Relaxed surfaces of Bi12HfO20 (I23)

Miller indices refer to the conventional cell with roughly a = 10.2 Å. A slab's termination, or an adsorbate's site, needn't be the most stable one. Unless it was free, the lattice is the bulk crystal's, which may come from another functional.

A (210) slab (60 Bi, 5 Hf and 100 O atoms), relaxed in r2SCAN with the first 67 atoms held:
165
Lattice="10.2625 0 0 0 22.9476 0 0 0 27.7854" pbc="T T F"
O 6.507 15.056 11.628
Hf 5.131 20.653 11.598
O 3.755 3.55 11.692
O 5.27 6.237 11.665
O 10.124 17.775 11.697
Bi 5.271 16.908 11.756
O 8.361 5.44 11.855
O 2.601 10.471 12.09
O 4 19.136 12.104
Bi 1.816 2.998 12.173
Bi 8.447 3.248 12.298
O 7.661 10.348 12.337
Bi 8.41 22.34 12.285
Bi 10.123 6.71 12.394
O 1.131 13.263 12.375
O 7.033 18.102 12.448
Bi 1.853 22.215 12.535
Bi 6.984 12.207 12.956
O 1.902 16.32 13.042
Bi 4.992 4.764 13.097
O 6.262 21.159 13.115
O 2.53 1.126 13.154
Bi 3.315 8.226 13.193
Bi 3.279 12.082 13.205
Bi 6.947 8.475 13.317
O 7.733 1.002 13.401
O 9.132 15.286 13.387
O 3.23 6.034 13.636
Bi 0.14 17.513 13.735
O 0.138 5.237 13.826
O 8.887 7.924 13.799
O 4.993 16.647 13.793
O 1.376 8.171 13.922
Hf 0 13.769 13.893
O 1.376 19.366 13.863
O 4.993 10.891 13.992
O 8.887 19.613 13.987
O 0.138 22.3 13.96
Bi 0.14 10.024 14.051
O 3.23 21.503 14.149
O 7.733 3.587 14.384
O 9.132 12.251 14.398
Bi 6.947 19.062 14.468
O 2.53 3.463 14.632
Bi 3.279 15.455 14.58
Bi 3.315 19.312 14.593
O 6.262 6.379 14.67
O 1.902 11.217 14.743
Bi 4.992 22.773 14.688
Bi 6.984 15.33 14.83
Bi 1.853 5.322 15.25
O 7.033 9.436 15.337
O 1.131 14.274 15.41
O 7.661 17.189 15.448
Bi 10.123 20.827 15.392
Bi 8.447 1.341 15.487
Bi 8.41 5.198 15.5
Bi 1.816 1.591 15.612
O 4 8.402 15.682
O 2.601 17.066 15.696
O 8.361 22.097 15.931
Bi 5.271 10.629 16.029
O 3.755 1.04 16.094
O 10.124 9.762 16.088
O 5.27 21.3 16.12
Hf 5.131 6.884 16.187
O 6.507 12.481 16.158
O 2.516 1.106 7.641
O 1.286 4.049 8.081
Bi 0.469 8.46 8.238
Bi 1.97 12.975 8.158
Bi 0.532 20.686 8.158
O 2.437 7.822 8.359
Bi 3.073 2.869 8.518
O 2.523 20.051 8.803
Bi 3.382 22.413 8.842
O 2.8 14.663 8.917
Bi 6.962 22.149 8.926
O 9.863 6.754 9.111
O 8.954 21.747 9.09
O 0.032 19.078 9.347
Hf 0.149 4.818 9.425
O 5.301 7.611 9.394
O 1.254 10.09 9.438
O 8.829 10.331 9.439
O 0.284 13.068 9.353
Bi 10.256 1.201 9.471
O 4.658 1.378 9.481
O 3.328 12.112 9.517
O 1.33 22.277 9.452
Bi 3.496 6.533 9.714
O 9.286 3.295 9.965
O 7.824 16.985 9.98
O 6.258 20.464 9.977
Bi 3.231 9.902 10.095
Bi 4.868 13.661 10.12
O 1.884 2.088 10.161
Bi 6.88 6.214 10.247
Bi 7.011 9.856 10.198
O 2.735 17.217 10.187
O 7.021 0.27 10.729
Bi 8.457 18.775 10.733
Bi 1.926 19.026 10.662
Bi 10.096 11.613 10.771
Bi 1.853 15.428 10.85
O 1.274 5.05 10.962
O 7.683 8.022 10.971
O 2.687 7.884 11.115
Bi 8.507 15.216 11.095
O 3.901 22.087 11.07
O 8.333 12.862 11.357
O 10.014 0.713 11.484
Bi 5.226 1.573 11.464
O 6.477 3.339 11.537
O 5.334 12.091 11.478
O 3.747 14.704 11.554
O 6.477 1.251 16.249
O 3.747 12.833 16.231
Bi 5.226 3.016 16.321
O 10.014 3.876 16.301
O 5.334 15.447 16.307
O 8.333 14.675 16.428
O 3.901 5.45 16.715
Bi 8.507 12.321 16.69
O 2.687 19.653 16.67
O 7.683 19.515 16.814
O 1.274 22.487 16.824
Bi 1.853 12.109 16.936
Bi 10.096 15.925 17.014
O 7.021 4.32 17.056
Bi 1.926 8.511 17.124
Bi 8.457 8.762 17.052
Bi 6.88 21.323 17.538
O 1.884 2.502 17.625
O 2.735 10.32 17.599
Bi 7.011 17.681 17.588
Bi 4.868 13.876 17.665
Bi 3.231 17.636 17.691
O 9.286 1.295 17.821
O 6.258 7.073 17.808
O 7.824 10.552 17.805
Bi 3.496 21.004 18.071
O 4.658 3.212 18.305
Bi 10.256 3.389 18.314
O 1.33 5.26 18.333
O 3.328 15.425 18.268
O 8.829 17.206 18.347
O 1.254 17.447 18.347
O 0.032 8.46 18.439
O 0.284 14.469 18.432
O 5.301 19.926 18.392
Hf 0.149 22.719 18.36
O 8.954 5.791 18.696
O 9.863 20.783 18.674
Bi 3.382 5.124 18.944
Bi 6.962 5.388 18.859
O 2.8 12.874 18.868
O 2.523 7.486 18.982
Bi 3.073 1.72 19.267
O 2.437 19.716 19.426
Bi 0.469 19.077 19.547
Bi 0.532 6.851 19.627
Bi 1.97 14.562 19.628
O 1.286 0.541 19.704
O 2.516 3.484 20.144
